Relaxed structures from a DFT study of these cases:
- the reaction Y* + NH3(g) → Y(NH3)* at a top Y atom (originally bonded to 8 F) on YF3(010)
- the reaction Y(NH3)* + 3 F* → Y vacancy + YF3(NH3)(g) at a top Y atom (originally bonded to 8 F) on YF3(010)
- the reaction Y* + 3 F* → Y vacancy + YF3(g) at a top Y atom (originally bonded to 8 F) on YF3(010)
- the reaction Y* + 3 F* + NH3(g) → Y vacancy + YF3(NH3)(g) at a top Y atom (originally bonded to 8 F) on YF3(010)
- the etch reaction YF3(s) + NH3(g) → YF3(NH3)(g) of bulk YF3 (Pnma)
- a top Y atom (originally bonded to 8 F) carrying 1 NH3 on YF3(010)

They can include metastable forms and reference structures, such as a clean host or a free molecule. Learned potentials proposed many of the starting structures, and made any amorphous part.

A slab (108 F, 3 H, 1 N and 36 Y atoms), relaxed in r2SCAN+rVV10 with the first 36 atoms held:
148
Lattice="13.0249 0 0 4.3416 12.7437 0 0 0 30" pbc="T T F"
F 1.567 1.014 6
F 5.909 1.014 6
F 10.25 1.014 6
F 4.946 4.2 6
F 9.287 4.2 6
F 13.629 4.2 6
F 5.909 7.386 6
F 10.25 7.386 6
F 14.592 7.386 6
F 4.946 10.572 6
F 9.287 10.572 6
F 13.629 10.572 6
F 3.89 0.137 7.216
F 8.231 0.137 7.216
F 12.573 0.137 7.216
F 2.623 3.323 7.216
F 6.965 3.323 7.216
F 11.306 3.323 7.216
F 3.889 6.509 7.216
F 8.231 6.509 7.216
F 12.573 6.509 7.216
F 6.965 9.695 7.216
F 11.306 9.695 7.216
F 15.648 9.695 7.216
Y 4.694 2.387 7.258
Y 9.035 2.386 7.258
Y 13.377 2.387 7.258
Y 6.161 5.572 7.258
Y 10.502 5.572 7.258
Y 14.844 5.572 7.258
Y 4.694 8.758 7.258
Y 9.035 8.758 7.258
Y 13.377 8.758 7.258
Y 6.161 11.944 7.258
Y 10.502 11.944 7.258
Y 14.844 11.944 7.258
F 1.62 1.058 8.571
F 5.961 1.058 8.569
F 10.305 1.057 8.571
F 4.895 4.243 8.571
F 9.237 4.244 8.574
F 13.576 4.244 8.574
F 5.96 7.426 8.572
F 10.3 7.426 8.577
F 14.646 7.43 8.57
F 4.893 10.615 8.571
F 9.234 10.616 8.57
F 13.578 10.612 8.571
F 3.818 2.144 9.387
F 8.163 2.145 9.389
F 12.507 2.144 9.396
F 2.695 5.329 9.388
F 7.036 5.324 9.396
F 11.375 5.328 9.4
F 3.823 8.514 9.388
F 8.157 8.514 9.385
F 12.502 8.508 9.395
F 7.03 11.699 9.388
F 11.376 11.696 9.385
F 15.719 11.699 9.389
Y 2.463 0.834 10.681
Y 6.805 0.83 10.676
Y 11.147 0.831 10.683
F 1.792 3.048 10.695
F 6.137 3.046 10.691
F 10.48 3.042 10.684
Y 4.053 4.019 10.681
Y 8.406 4.019 10.697
Y 12.728 4.026 10.695
F 4.719 6.233 10.686
F 9.057 6.234 10.691
F 13.406 6.232 10.693
Y 2.465 7.208 10.678
Y 6.806 7.2 10.682
Y 11.14 7.194 10.711
F 6.137 9.418 10.686
F 10.475 9.414 10.69
F 14.824 9.419 10.683
Y 4.053 10.392 10.683
Y 8.391 10.39 10.676
Y 12.733 10.385 10.681
F 4.717 12.609 10.685
F 9.057 12.604 10.674
F 13.405 12.599 10.679
F 3.827 2.14 11.97
F 8.168 2.127 11.965
F 12.498 2.148 11.99
F 2.684 5.329 11.969
F 7.045 5.326 11.987
F 11.381 5.322 12.001
F 3.832 8.514 11.975
F 8.166 8.51 11.968
F 12.509 8.513 11.98
F 7.031 11.702 11.975
F 11.377 11.695 11.968
F 15.722 11.698 11.978
F 5.96 1.046 12.785
F 10.31 1.05 12.8
F 1.618 1.055 12.797
F 9.254 4.223 12.819
F 13.57 4.244 12.826
F 4.879 4.263 12.794
F 5.973 7.426 12.802
F 10.312 7.424 12.831
F 14.663 7.441 12.799
F 4.89 10.621 12.799
F 9.227 10.626 12.785
F 13.584 10.611 12.795
F 8.23 0.116 14.141
Y 4.703 2.389 14.096
Y 9.008 2.362 14.096
Y 13.381 2.379 14.105
F 2.637 3.319 14.126
F 6.92 3.29 14.094
Y 6.173 5.567 14.112
Y 14.866 5.579 14.093
F 3.894 6.513 14.149
F 12.592 6.53 14.144
Y 4.701 8.76 14.107
Y 9.026 8.771 14.092
Y 13.376 8.756 14.105
F 6.953 9.698 14.143
F 11.317 9.723 14.142
Y 6.164 11.945 14.109
Y 10.5 11.943 14.101
Y 14.847 11.937 14.111
F 3.886 0.147 14.15
F 12.573 0.14 14.158
F 11.308 3.301 14.232
Y 10.499 5.568 14.226
F 8.235 6.507 14.19
F 15.654 9.689 14.156
F 1.565 1.015 15.374
F 5.917 1.013 15.363
F 10.227 0.995 15.379
F 9.124 4.131 15.369
F 4.955 4.202 15.372
F 13.727 4.174 15.418
F 5.905 7.384 15.374
F 14.591 7.374 15.383
F 10.214 7.502 15.401
F 4.948 10.575 15.372
F 9.275 10.585 15.359
F 13.64 10.561 15.377
H 12.34 4.918 16.495
N 11.382 5.26 16.5
H 10.805 4.589 16.994
H 11.348 6.137 17.006

A molecule (3 F, 3 H, 1 N and 1 Y atoms), relaxed in r2SCAN+rVV10:
8
pbc="F F F"
Y -0.871 0.197 0.937
F -0.403 -1.423 2.04
F -0.147 1.992 1.497
F -2.496 0.132 -0.254
N 0.788 -0.183 -0.849
H 1.304 -1.047 -0.719
H 1.471 0.566 -0.886
H 0.354 -0.233 -1.766
